Relaxed point defects in KNbO3 (R3m)

Each is one defect in a periodic cell, named by the atoms that it adds and removes. Nearby atoms may have rearranged, and its site needn't be the most stable one. Unless it was free, the lattice is the bulk crystal's, which may come from another functional.

K in place of one O atom (K13Nb12O35, charge +3), loosely relaxed in r2SCAN:
60
Lattice="-5.6803 6.559 -4.6568 2.8401 8.1988 4.6568 5.6803 6.559 -4.6568" pbc="T T T"
O 1.307 12.392 -7.12
Nb 2.845 8.29 -5.776
Nb -0.055 13.154 -5.734
K 2.551 11.507 -4.947
O -4.143 8.8 -4.794
O -1.369 8.994 -4.762
O -0.053 11.5 -4.758
O 1.38 13.944 -4.763
O 2.858 16.354 -4.794
O 1.412 9.024 -4.723
K -2.783 11.475 -4.7
K 0.027 16.396 -4.716
O 4.23 9.178 -4.637
O 4.264 13.748 -4.623
Nb 2.965 14.688 -3.512
Nb -2.933 5.05 -3.401
Nb 0.007 9.823 -3.437
K 4.299 11.45 -2.936
O 1.377 5.739 -2.478
O 1.548 10.68 -2.473
O -1.37 15.572 -2.454
O 1.471 15.608 -2.504
O 4.199 5.729 -2.438
O -1.504 5.775 -2.382
O -0.018 8.232 -2.373
K 2.812 8.159 -2.366
O 5.579 8.254 -2.424
O -1.418 10.658 -2.431
K -0.048 13.112 -2.386
O 4.276 15.564 -2.411
K 2.849 18.051 -2.381
O 5.588 18.09 -2.379
K -2.758 8.186 -2.319
O 2.684 13.168 -2.332
K 5.942 13.423 -2.247
Nb 0.236 16.31 -1.289
Nb 0.12 6.483 -1.166
Nb -2.812 11.457 -1.13
Nb 2.554 11.552 -0.925
O 0.125 4.813 -0.189
O 2.847 9.836 -0.167
O 4.205 12.258 -0.242
O 0.067 14.7 -0.161
O 1.384 7.373 -0.075
O 4.202 7.402 -0.105
O -1.487 12.291 -0.093
O 7.064 12.268 -0.109
O 5.701 14.817 -0.086
K -0.046 9.791 0.015
K 2.899 14.782 -0.02
O 1.249 12.229 0.088
Nb 0.334 3.002 0.938
Nb 2.885 8.233 1.23
Nb 5.731 13.103 1.154
O 1.284 4.104 2.187
O 2.842 6.579 2.226
O 5.647 11.474 2.227
O 1.485 9.13 2.269
K 2.865 11.478 2.291
K 2.821 8.138 4.584

Nb in place of one O atom (K12Nb13O35, charge +3), loosely relaxed in r2SCAN:
60
Lattice="-5.6803 6.559 -4.6568 2.8401 8.1988 4.6568 5.6803 6.559 -4.6568" pbc="T T T"
O 1.361 12.266 -7.093
Nb 2.788 8.293 -5.82
Nb 0.025 13.108 -5.732
O -1.426 8.999 -4.763
K 2.614 11.383 -4.849
O 1.429 13.917 -4.771
O 2.815 16.328 -4.804
O 1.344 8.979 -4.75
O -0.043 11.448 -4.707
K 0.04 16.399 -4.713
O 1.501 18.873 -4.678
O 2.814 6.59 -4.648
O 4.123 9.053 -4.634
O 4.31 13.721 -4.528
Nb 5.71 9.604 -3.609
Nb -2.806 5.015 -3.454
Nb 2.945 4.965 -3.455
Nb -0.082 9.792 -3.48
Nb 2.881 14.765 -3.496
Nb 4.614 12.056 -2.954
O 2.7 13.02 -2.561
O 1.364 5.66 -2.438
O 4.211 5.715 -2.359
O -1.49 5.779 -2.379
K -2.846 8.162 -2.357
O -0.076 8.158 -2.37
K 2.804 8.152 -2.368
O 5.632 8.165 -2.376
O -1.55 10.579 -2.447
O 1.393 10.551 -2.441
O 6.427 10.992 -2.433
O -2.733 13.095 -2.393
K 0.019 13.111 -2.355
O 4.278 15.519 -2.393
O -1.355 15.566 -2.424
O 1.458 15.567 -2.403
K 2.841 18.034 -2.365
K 6.249 13.607 -2.031
Nb 0.101 6.542 -1.163
Nb 0.076 16.387 -1.222
Nb 2.645 11.363 -1.138
Nb -2.742 11.517 -1.097
O 4.416 12.143 -0.821
O -0.172 4.851 -0.171
O 1.469 2.533 -0.135
O 4.27 7.358 -0.067
O 2.889 9.766 -0.128
O -1.374 12.208 -0.094
K 2.871 14.721 -0.051
O -0.045 14.765 -0.095
K 2.815 4.916 -0.012
O 1.427 7.327 -0.045
K 0.002 9.786 0.016
O 1.442 12.397 -0.048
K -2.787 14.755 -0.022
Nb 2.944 8.231 1.196
O 5.633 11.448 2.148
O 1.573 9.164 2.27
O -0.033 11.467 2.258
K 2.848 11.493 2.278

Nb in place of one O atom (K12Nb13O35, charge +5), loosely relaxed in r2SCAN:
60
Lattice="-5.6803 6.559 -4.6568 2.8401 8.1988 4.6568 5.6803 6.559 -4.6568" pbc="T T T"
O 1.365 12.277 -7.09
Nb 2.732 8.234 -5.765
Nb 0.007 13.147 -5.721
K 2.575 11.347 -4.872
O -1.417 8.984 -4.757
O 1.429 13.925 -4.757
O 2.848 16.322 -4.796
O 1.339 8.975 -4.746
O 4.161 9.023 -4.675
O -0.058 11.453 -4.688
O 1.523 18.841 -4.651
O 2.801 6.6 -4.613
O 4.316 13.741 -4.536
Nb 5.71 9.589 -3.637
Nb 2.854 14.862 -3.573
Nb -0.128 9.869 -3.515
Nb 2.974 4.92 -3.399
Nb -2.831 4.955 -3.372
Nb 4.641 12.217 -3.06
O 2.81 12.874 -2.689
O 6.345 11.02 -2.488
O 1.37 5.65 -2.399
O -1.472 5.769 -2.385
K -2.839 8.148 -2.36
O -0.063 8.17 -2.351
K 2.811 8.166 -2.369
O 5.645 8.192 -2.375
O -1.572 10.555 -2.442
O 1.368 10.561 -2.424
O -2.697 13.087 -2.381
K 0.04 13.128 -2.369
O 1.478 15.514 -2.39
O 4.295 15.458 -2.39
O -1.347 15.575 -2.439
O 4.234 5.709 -2.341
K 2.839 18.028 -2.348
K 6.334 13.602 -1.906
Nb 0.115 6.622 -1.265
Nb 0.072 16.31 -1.184
Nb 2.604 11.379 -1.135
Nb -2.707 11.588 -1.114
O 4.383 12.126 -0.913
O 2.914 9.779 -0.158
O 1.459 2.518 -0.111
O -0.333 4.892 -0.085
O 4.273 7.356 -0.076
K 5.707 9.882 -0.072
O -1.342 12.221 -0.1
O -0.036 14.753 -0.101
K 2.789 4.925 -0.004
O 1.404 7.299 -0.015
K -0.004 9.775 0.024
O 1.469 12.363 -0.041
K 2.868 14.701 -0.05
K -2.776 14.752 -0.003
Nb 2.918 8.276 1.185
O 1.585 9.158 2.237
O -0.036 11.453 2.247
O 5.643 11.452 2.167
K 2.84 11.496 2.313

Nb in place of one O atom (K12Nb13O35, charge +7), loosely relaxed in r2SCAN:
60
Lattice="-5.6803 6.559 -4.6568 2.8401 8.1988 4.6568 5.6803 6.559 -4.6568" pbc="T T T"
O 1.369 12.283 -7.087
O -1.4 12.289 -6.965
Nb 2.7 8.198 -5.778
Nb 0.007 13.17 -5.7
K 2.466 11.279 -4.931
O 1.515 13.936 -4.788
O 2.863 16.352 -4.768
O -1.405 8.986 -4.749
O 1.344 8.955 -4.719
O -0.071 11.482 -4.655
O -1.355 13.97 -4.711
O 2.814 6.569 -4.594
O 4.141 9.023 -4.596
O 1.537 18.831 -4.646
O 4.536 13.874 -4.356
Nb 5.743 9.521 -3.702
Nb -0.154 9.857 -3.553
Nb 2.792 14.909 -3.586
Nb 3.051 4.925 -3.379
Nb -2.834 4.976 -3.331
Nb 4.598 12.345 -3.195
O 2.764 12.757 -2.84
O 6.163 11.042 -2.591
O 1.389 5.632 -2.401
K -2.827 8.172 -2.374
O 5.698 8.202 -2.373
O 1.408 10.544 -2.425
O -1.545 10.553 -2.406
O -2.697 13.083 -2.371
K 0.027 13.133 -2.376
O 1.475 15.506 -2.389
O -1.356 15.574 -2.426
O -1.476 5.827 -2.331
O -0.023 8.172 -2.332
K 2.831 8.161 -2.35
O 4.256 15.439 -2.322
K 2.853 18.028 -2.331
K 6.318 13.552 -1.888
Nb 0.168 6.611 -1.341
Nb 0.052 16.287 -1.215
Nb 2.514 11.378 -1.109
Nb -2.64 11.617 -1.098
O 4.337 12.028 -1.13
O 1.495 2.518 -0.113
O -0.577 4.845 -0.112
O 2.869 9.805 -0.112
K 5.683 9.914 -0.097
O -1.291 12.25 -0.085
O -0.02 14.769 -0.089
K 2.82 4.917 0.005
O 1.454 7.237 -0.015
K -0.006 9.773 0.043
O 1.48 12.4 -0.001
K -2.769 14.737 -0.009
K 2.864 14.713 -0.038
Nb 2.875 8.268 1.187
O 5.661 11.457 2.183
O 1.567 9.129 2.273
O -0.018 11.444 2.261
K 2.837 11.48 2.292

Nb in place of one O atom (K12Nb13O35, charge +4, atomic moments summing to 0.9 μB), loosely relaxed in r2SCAN:
60
Lattice="-5.6803 6.559 -4.6568 2.8401 8.1988 4.6568 5.6803 6.559 -4.6568" pbc="T T T"
O 1.358 12.273 -7.09
Nb 2.768 8.299 -5.829
Nb 0.012 13.119 -5.717
K 2.601 11.38 -4.863
O -1.421 8.989 -4.76
O 1.427 13.923 -4.765
O 2.838 16.315 -4.801
O 1.345 8.977 -4.742
O 4.144 9.018 -4.653
O -0.049 11.451 -4.696
O 1.507 18.852 -4.666
O 2.801 6.569 -4.618
O 4.32 13.72 -4.518
Nb 5.716 9.585 -3.621
Nb -0.094 9.814 -3.492
Nb 2.868 14.807 -3.53
Nb -2.827 5.035 -3.438
Nb 2.964 4.968 -3.444
Nb 4.634 12.106 -3.002
O 2.763 12.965 -2.612
O 6.411 10.993 -2.457
O 1.365 5.648 -2.405
O -1.487 5.78 -2.388
K -2.845 8.163 -2.357
O -0.078 8.16 -2.358
K 2.812 8.165 -2.374
O 5.641 8.175 -2.374
O -1.559 10.569 -2.448
O 1.375 10.561 -2.427
O -2.721 13.091 -2.388
K 0.033 13.12 -2.359
O 1.47 15.537 -2.398
O 4.286 15.497 -2.387
O -1.355 15.566 -2.429
K 2.839 18.036 -2.361
O 4.225 5.715 -2.349
K 6.272 13.607 -1.981
Nb 0.115 6.573 -1.204
Nb 0.074 16.385 -1.225
Nb 2.615 11.375 -1.123
Nb -2.728 11.543 -1.108
O 4.399 12.114 -0.858
O 1.468 2.525 -0.128
O -0.241 4.871 -0.141
O 4.268 7.367 -0.07
O 2.892 9.779 -0.136
K 5.713 9.854 -0.065
O -1.365 12.208 -0.096
K 2.874 14.715 -0.057
O -0.045 14.757 -0.101
K 2.805 4.919 -0.008
O 1.424 7.321 -0.037
K -0.004 9.779 0.019
O 1.452 12.375 -0.034
K -2.788 14.756 -0.021
Nb 2.93 8.245 1.196
O 5.641 11.438 2.162
O 1.572 9.162 2.258
O -0.039 11.463 2.26
K 2.842 11.498 2.291

Nb in place of one O atom (K12Nb13O35, charge +6, atomic moments summing to 0.9 μB), loosely relaxed in r2SCAN:
60
Lattice="-5.6803 6.559 -4.6568 2.8401 8.1988 4.6568 5.6803 6.559 -4.6568" pbc="T T T"
O 1.362 12.285 -7.083
O -1.424 12.273 -6.986
Nb 2.724 8.222 -5.767
Nb 0.004 13.164 -5.709
K 2.53 11.332 -4.893
O -1.404 8.982 -4.756
O -4.187 9.061 -4.76
O 1.448 13.941 -4.764
O 2.859 16.332 -4.786
O 1.346 8.97 -4.736
O -0.064 11.468 -4.673
O 1.525 18.831 -4.653
O 2.807 6.588 -4.605
O 4.158 9.03 -4.641
O 4.366 13.765 -4.489
Nb 5.749 9.551 -3.69
Nb 2.84 14.879 -3.58
Nb -0.138 9.866 -3.526
Nb 3.008 4.922 -3.385
Nb -2.84 4.97 -3.344
Nb 4.607 12.26 -3.125
O 2.774 12.848 -2.732
O 6.245 11.017 -2.533
O 1.381 5.643 -2.402
O -1.477 5.795 -2.365
K -2.828 8.157 -2.36
K 2.822 8.167 -2.358
O 5.662 8.197 -2.385
O -1.558 10.556 -2.43
O 1.392 10.561 -2.429
O -2.697 13.086 -2.376
K 0.029 13.132 -2.375
O 4.287 15.447 -2.37
O 1.484 15.511 -2.387
O -1.348 15.576 -2.437
O -0.043 8.174 -2.342
K 2.851 18.032 -2.339
K 6.329 13.583 -1.901
Nb 0.141 6.616 -1.293
Nb 0.094 16.292 -1.203
Nb 2.546 11.393 -1.116
Nb -2.676 11.603 -1.102
O 4.359 12.068 -1.018
O -0.414 4.862 -0.109
O 4.278 7.38 -0.075
O 2.884 9.797 -0.139
K 5.698 9.894 -0.087
O -1.319 12.234 -0.09
O -0.025 14.757 -0.1
K 2.804 4.927 0.002
O 1.406 7.272 -0.007
K -0.007 9.765 0.037
O 1.47 12.372 -0.004
K -2.771 14.741 -0.007
K 2.874 14.705 -0.042
Nb 2.908 8.284 1.194
O 5.652 11.451 2.178
O 1.579 9.152 2.259
O -0.032 11.455 2.259
K 2.843 11.492 2.3

Nb in place of one K atom (K11Nb13O36, charge +4), loosely relaxed in r2SCAN:
60
Lattice="-5.6803 6.559 -4.6568 2.8401 8.1988 4.6568 5.6803 6.559 -4.6568" pbc="T T T"
Nb 0.243 12.443 -8.671
O 0.127 14.429 -7.521
O -1.225 12.327 -7.255
O 1.285 12.1 -7.093
Nb -0.038 13.12 -5.658
O 4.232 9.076 -4.776
O 1.411 13.978 -4.788
O 2.808 6.623 -4.699
O -1.481 8.92 -4.667
O 1.387 9.052 -4.739
O -0.1 11.507 -4.712
K 2.83 11.462 -4.737
K -0.005 16.369 -4.676
O -3.464 6.634 -4.63
O 2.753 16.499 -4.643
Nb 5.701 9.694 -3.648
Nb 0.048 9.719 -3.517
Nb 2.881 14.699 -3.446
O 1.489 5.714 -2.38
O -1.438 5.81 -2.45
K 2.842 8.137 -2.383
K -2.831 8.154 -2.355
O 0.017 8.201 -2.412
O 4.285 10.54 -2.389
O 1.424 10.662 -2.425
O 2.868 13.106 -2.439
K 5.703 13.073 -2.36
O 4.24 15.581 -2.393
O 0.095 18.019 -2.436
O 7.043 10.622 -2.335
O -1.426 10.661 -2.319
K -0.019 13.076 -2.328
O 1.363 15.462 -2.28
K 2.827 17.892 -2.285
Nb -2.867 11.323 -1.279
Nb 2.897 11.308 -1.296
Nb 5.705 16.315 -1.164
Nb 0.004 16.361 -1.185
Nb 0.02 6.561 -1.066
O 1.423 2.654 -0.189
O 4.229 7.458 -0.165
O -0.048 4.941 -0.076
O -1.434 7.422 -0.075
O 1.401 7.394 -0.077
O 2.788 9.891 -0.075
O 4.372 12.276 -0.111
O 1.438 12.377 -0.148
O 7.38 12.76 -0.079
K 2.837 4.912 -0.037
K -0.004 9.831 -0.045
O -1.543 12.496 0.005
K 2.891 14.718 -0.037
Nb 0.227 13.002 1.136
Nb 5.573 13.048 1.144
Nb 2.836 8.188 1.255
O 2.882 6.565 2.198
O 4.241 9.068 2.197
O 0.03 11.478 2.195
O 1.397 8.999 2.283
K 2.865 11.458 2.25

Nb in place of one K atom (K11Nb13O36, charge +3, atomic moments summing to 0.9 μB), loosely relaxed in r2SCAN:
60
Lattice="-5.6803 6.559 -4.6568 2.8401 8.1988 4.6568 5.6803 6.559 -4.6568" pbc="T T T"
Nb 0.189 12.471 -8.735
O 0.091 14.479 -7.445
O -1.27 12.322 -7.233
O 1.337 12.195 -7.091
Nb -0.012 13.103 -5.696
O 4.228 9.08 -4.77
O 1.41 13.973 -4.767
O -3.384 6.615 -4.652
O -1.47 8.927 -4.67
O 1.393 9.047 -4.739
O -0.086 11.491 -4.711
K 2.832 11.468 -4.736
K 0.002 16.366 -4.68
O 2.759 16.475 -4.648
Nb 5.704 9.7 -3.623
Nb 0.049 9.73 -3.522
Nb 2.886 14.706 -3.455
O 1.48 5.714 -2.376
O -1.427 5.794 -2.443
K -2.831 8.148 -2.356
K 2.847 8.142 -2.376
O 0.016 8.198 -2.409
O 4.274 10.552 -2.382
O 1.419 10.66 -2.422
O 2.865 13.101 -2.437
K 5.702 13.072 -2.364
O 4.242 15.58 -2.392
O 0.078 18.015 -2.44
O 7.047 10.625 -2.332
O -1.43 10.652 -2.324
K -0.014 13.073 -2.34
O 1.372 15.466 -2.284
K 2.84 17.948 -2.315
Nb -2.858 11.334 -1.256
Nb 2.892 11.335 -1.274
Nb 0.006 16.335 -1.168
Nb 5.714 16.323 -1.168
Nb 0.026 6.55 -1.093
O 1.429 2.645 -0.17
O 4.244 7.442 -0.163
O -0.047 4.943 -0.07
O -1.431 7.418 -0.073
O 1.403 7.389 -0.078
O 2.784 9.886 -0.077
O 4.349 12.277 -0.106
O 1.422 12.371 -0.131
O 7.31 12.689 -0.098
K 2.849 4.907 -0.043
K -0.004 9.831 -0.046
O -1.528 12.468 -0.027
K 2.888 14.72 -0.035
O 5.648 14.822 -0.048
Nb 2.845 8.182 1.23
Nb 0.172 13.017 1.151
Nb 5.596 13.041 1.152
O 2.881 6.565 2.198
O 4.247 9.065 2.191
O 0.021 11.472 2.205
O 1.402 8.994 2.273
K 2.858 11.455 2.26
